Relaxed surfaces of Hf3CN (Fddd)

Miller indices refer to the conventional cell with roughly a = 9.1 Å, b = 6.5 Å, c = 19.4 Å. A slab's termination, or an adsorbate's site, needn't be the most stable one. Unless it was free, the lattice is the bulk crystal's, which may come from another functional.

A (013) slab (20 C, 60 Hf and 20 N atoms), relaxed in r2SCAN:
100
Lattice="9.1926 0 0 0 13.6946 0 0 0 24.2463" pbc="T T F"
C 3.431 5.713 7.445
C 1.165 12.56 7.445
C 8.024 1.166 7.512
N 1.16 3.446 7.53
N 5.749 3.413 7.482
C 5.765 8.014 7.512
N 3.436 10.293 7.53
N 8.04 10.26 7.482
Hf 8.011 3.395 7.649
Hf 1.238 5.604 7.622
Hf 5.636 5.683 7.647
Hf 5.778 10.243 7.649
Hf 3.358 12.451 7.622
Hf 8.153 12.53 7.647
Hf 1.059 1.17 7.67
Hf 5.813 1.244 7.667
Hf 3.479 3.514 7.69
Hf 3.538 8.018 7.67
Hf 7.976 8.092 7.667
Hf 1.117 10.361 7.69
N 1.141 1.156 9.841
N 5.745 1.153 9.84
Hf 8.046 1.183 9.836
Hf 1.078 3.413 9.828
Hf 5.8 3.386 9.848
C 1.161 5.715 9.839
N 3.455 8.003 9.841
Hf 5.742 8.03 9.836
N 8.044 8.001 9.84
Hf 7.989 10.233 9.848
Hf 3.518 10.26 9.828
C 3.436 12.562 9.839
Hf 3.433 1.117 9.853
C 8.037 3.43 9.852
Hf 8.115 5.726 9.883
Hf 3.409 5.757 9.856
Hf 1.163 7.964 9.853
C 5.752 10.277 9.852
Hf 1.187 12.604 9.856
Hf 5.674 12.574 9.883
Hf 5.679 1.144 12.042
Hf 8.11 7.992 12.042
Hf 1.221 1.101 12.103
C 3.452 1.153 12.108
C 5.74 3.46 12.138
Hf 7.972 3.513 12.144
Hf 1.151 5.75 12.07
N 3.448 5.73 12.129
N 8.045 5.731 12.117
Hf 3.376 7.949 12.103
C 1.144 8.001 12.108
C 8.048 10.308 12.138
Hf 5.817 10.36 12.144
N 1.148 12.578 12.129
Hf 3.446 12.597 12.07
N 5.744 12.578 12.117
Hf 3.514 3.469 12.204
Hf 5.747 5.711 12.176
Hf 1.083 10.317 12.204
Hf 8.042 12.559 12.176
C 1.156 1.184 14.394
Hf 3.392 1.228 14.398
Hf 8.114 1.201 14.418
Hf 1.146 3.431 14.411
N 3.447 3.461 14.406
Hf 5.76 3.497 14.393
N 8.051 3.458 14.405
Hf 3.519 5.735 14.363
C 5.757 5.747 14.408
Hf 8.006 5.704 14.39
C 3.44 8.031 14.394
Hf 5.675 8.048 14.418
Hf 1.204 8.076 14.398
N 1.149 10.308 14.406
Hf 3.45 10.279 14.411
N 5.738 10.306 14.405
Hf 8.029 10.344 14.393
Hf 1.078 12.582 14.363
Hf 5.783 12.552 14.39
C 8.032 12.594 14.408
Hf 5.713 1.1 16.556
Hf 1.182 1.218 16.597
Hf 3.379 3.369 16.579
Hf 8.134 3.444 16.576
Hf 1.04 5.778 16.599
Hf 5.835 5.857 16.624
Hf 8.075 7.948 16.556
Hf 3.415 8.066 16.597
Hf 1.217 10.217 16.579
Hf 5.655 10.291 16.576
Hf 3.557 12.626 16.599
Hf 7.954 12.705 16.624
N 8.032 1.168 16.716
C 1.168 3.448 16.734
N 5.757 8.015 16.716
C 3.428 10.295 16.734
N 3.444 1.201 16.764
C 8.028 5.748 16.801
N 1.152 8.048 16.764
C 5.761 12.595 16.801

A (100) slab (12 C, 36 Hf and 12 N atoms), relaxed in r2SCAN:
60
Lattice="6.4384 0 0 -3.2192 9.7095 0 0 0 26.6282" pbc="T T F"
C 5.633 0.82 7.499
C -0.804 4.035 7.499
N -0.796 7.277 7.509
N 2.406 7.287 7.509
Hf 0.72 2.396 7.659
Hf 4.108 2.459 7.659
Hf 0.76 5.727 7.687
Hf 4.093 5.757 7.684
Hf -2.484 8.807 7.684
Hf 0.85 8.838 7.687
Hf 5.611 0.853 9.836
Hf -0.782 4.002 9.836
Hf 2.452 0.856 9.916
N 0.807 2.425 9.863
N 4.022 2.43 9.863
Hf 2.376 3.999 9.916
C 0.81 5.677 9.88
Hf -0.771 7.269 9.891
Hf 2.38 7.295 9.891
C 0.8 8.887 9.88
Hf 0.852 2.428 12.145
Hf 3.977 2.427 12.145
Hf 0.832 5.719 12.096
Hf 0.777 8.845 12.096
C 2.412 0.818 12.167
C 2.417 4.037 12.167
Hf 3.998 5.72 12.241
N -0.802 7.293 12.182
N 2.411 7.272 12.182
Hf -2.389 8.844 12.241
Hf 2.389 0.865 14.388
N 0.802 2.417 14.446
N 4.027 2.438 14.446
Hf 2.44 3.99 14.388
Hf 5.661 0.864 14.532
Hf -0.832 3.99 14.532
C 4.022 5.673 14.461
Hf -0.852 7.282 14.483
Hf 2.462 7.283 14.483
C -2.412 8.891 14.461
C 5.639 0.823 16.748
Hf 0.771 2.44 16.738
Hf 4.058 2.415 16.738
C -0.81 4.032 16.748
Hf 4.062 5.711 16.713
Hf -2.452 8.853 16.713
Hf 0.782 5.707 16.792
N -0.807 7.284 16.765
N 2.416 7.28 16.765
Hf 0.828 8.857 16.792
Hf 2.484 0.902 18.944
Hf 5.588 0.872 18.941
Hf -0.76 3.983 18.941
Hf 2.345 3.952 18.944
Hf -0.72 7.313 18.969
Hf 2.33 7.251 18.969
N 0.796 2.432 19.119
N 4.033 2.422 19.119
C 0.804 5.675 19.13
C 0.805 8.889 19.13

A (012) slab (16 C, 48 Hf and 16 N atoms), relaxed in r2SCAN:
80
Lattice="9.1926 0 0 4.5963 11.6502 0 0 0 25.3909" pbc="T T F"
C 5.763 10.218 7.513
Hf 7.896 10.247 7.587
Hf 12.809 10.266 7.637
N 3.459 8.185 7.968
N 8.025 8.24 8.014
Hf 10.368 8.246 8.118
Hf 5.718 8.201 8.197
C 10.35 6.06 8.466
Hf 3.362 6.095 8.592
Hf 8.137 6.083 8.611
C 8.016 3.826 8.794
Hf 5.826 3.781 8.983
Hf 10.221 3.825 8.991
N 1.146 1.667 9.304
N 5.749 1.667 9.32
Hf 3.401 1.658 9.394
Hf 8.056 1.695 9.363
C 8.03 11.054 9.636
Hf 5.752 11.154 9.645
Hf 10.294 11.088 9.712
C 10.344 8.753 10.237
Hf 8.118 8.74 10.27
Hf 12.572 8.658 10.268
N 3.427 6.491 10.742
N 8.064 6.505 10.739
Hf 10.331 6.542 10.735
Hf 5.759 6.469 10.759
Hf 3.523 4.3 11.226
C 5.763 4.265 11.162
Hf 8.01 4.303 11.179
Hf 5.682 2.005 11.536
Hf 1.191 2.001 11.602
C 3.432 2.033 11.553
Hf 8.032 11.472 11.886
N 10.342 11.458 11.947
N 5.738 11.463 11.96
Hf 12.639 11.465 12.023
C 12.65 9.24 12.447
Hf 10.411 9.311 12.439
Hf 5.682 9.259 12.487
Hf 3.51 6.925 12.904
C 5.735 6.944 12.944
Hf 7.974 6.873 12.952
N 3.455 4.721 13.43
Hf 5.746 4.72 13.368
N 8.043 4.726 13.444
Hf 10.353 4.712 13.505
C 1.165 2.501 13.838
Hf 3.405 2.533 13.789
Hf 8.106 2.529 13.855
Hf 1.073 0.234 14.165
Hf 5.779 0.231 14.212
C 8.026 0.269 14.229
N 5.766 9.693 14.649
Hf 12.627 9.715 14.632
Hf 8.054 9.643 14.656
N 10.322 9.68 14.652
Hf 10.267 7.444 15.121
Hf 5.813 7.526 15.123
C 8.041 7.431 15.154
Hf 3.44 5.03 15.746
Hf 8.091 5.096 15.679
C 10.356 5.13 15.755
Hf 5.733 2.839 16.028
Hf 1.196 2.876 15.997
N 3.45 2.867 16.087
N 8.04 2.867 16.071
Hf 3.568 0.709 16.4
Hf 7.963 0.753 16.408
C 5.773 0.708 16.597
Hf 5.831 10.089 16.799
Hf 10.248 10.101 16.779
C 8.035 10.124 16.925
Hf 3.474 7.983 17.194
Hf 8.018 7.938 17.273
N 10.36 7.944 17.377
N 5.734 7.999 17.423
Hf 5.576 5.919 17.754
Hf 10.489 5.938 17.804
C 3.429 5.966 17.877

A (111) slab (8 C, 24 Hf and 8 N atoms), relaxed in r2SCAN with the first 16 atoms held:
40
Lattice="5.6115 0 0 -1.8468 10.0612 0 0 0 24.7836" pbc="T T F"
Hf 3.326 8.897 10.393
C 4.209 3.893 10.463
Hf 2.367 0.505 10.846
Hf 5.107 2.006 11.28
N 4.209 7.019 11.312
Hf 2.398 3.509 11.707
Hf -0.551 5.17 12.194
N 3.25 1.66 12.589
Hf 2.351 6.673 12.622
Hf -0.52 8.174 13.056
C 3.25 4.786 13.438
Hf 2.285 9.843 13.509
Hf 1.392 1.297 13.894
N 0.444 6.345 13.862
Hf 4.101 2.809 14.286
C 3.25 7.887 14.28
Hf -1.438 8 7.625
N -0.48 2.904 7.739
Hf 1.429 9.567 8.04
Hf 0.442 1.153 8.34
C -0.59 6.221 8.412
Hf 3.342 2.678 8.753
N 2.398 7.761 8.774
Hf 0.313 4.223 9.027
C -0.424 9.224 9.159
C 4.2 0.787 9.611
Hf 3.309 5.89 9.669
Hf 0.479 7.337 9.939
N 1.377 2.324 10.015
Hf 1.422 4.462 14.643
C 0.446 9.467 14.739
N 5.077 0.928 15.123
Hf 4.149 5.973 15.084
Hf 1.416 7.443 15.531
C 2.236 2.536 15.557
Hf -1.403 9.154 15.909
N 2.329 5.547 16.264
Hf 3.197 0.661 16.39
Hf 0.363 2.117 16.693
Hf 3.053 3.825 17.116
